Relaxed crystal structures

Cu2ZnGeTe3Se (Cm), relaxed in r2SCAN+rVV10:
{"group": "Cm", "cell": {"a": 8.309, "b": 8.353, "c": 7.157, "beta": 125.18}, "sites": [["Cu", "4b", 0, 0.2365, 0], ["Zn", "2a", 0.4816, 0, 0.4777], ["Ge", "2a", 0.0053, 0, 0.4821], ["Te", "2a", 0.6173, 0, 0.2186], ["Te", "4b", 0.1271, 0.2496, 0.752], ["Se", "2a", 0.1155, 0, 0.23]]}

Cu2ZnSnTe3S (Cm), relaxed in r2SCAN+rVV10:
{"group": "Cm", "cell": {"a": 8.327, "b": 8.401, "c": 7.214, "beta": 125.09}, "sites": [["Cu", "4b", 0, 0.2242, 0], ["Zn", "2a", 0.4622, 0, 0.4592], ["Sn", "2a", 0.0029, 0, 0.4693], ["Te", "2a", 0.5929, 0, 0.1976], ["Te", "4b", 0.1245, 0.2629, 0.7509], ["S", "2a", 0.1167, 0, 0.2144]]}

Ag2ZnSnTe3Se (Cm), relaxed in r2SCAN+rVV10:
{"group": "Cm", "cell": {"a": 8.569, "b": 8.72, "c": 7.727, "beta": 123.52}, "sites": [["Ag", "4b", 0, 0.2353, 0], ["Zn", "2a", 0.4822, 0, 0.4777], ["Sn", "2a", 0.0025, 0, 0.4843], ["Te", "2a", 0.6115, 0, 0.2327], ["Te", "4b", 0.116, 0.2607, 0.7318], ["Se", "2a", 0.1357, 0, 0.2528]]}

Ag2ZnSnTe3Se (Cm), relaxed in PBEsol:
{"group": "Cm", "cell": {"a": 8.596, "b": 8.738, "c": 7.642, "beta": 124.06}, "sites": [["Ag", "4b", 0, 0.2368, 0], ["Zn", "2a", 0.48, 0, 0.4779], ["Sn", "2a", 0.0018, 0, 0.4841], ["Te", "2a", 0.6074, 0, 0.2302], ["Te", "4b", 0.1179, 0.262, 0.7364], ["Se", "2a", 0.1325, 0, 0.2459]]}
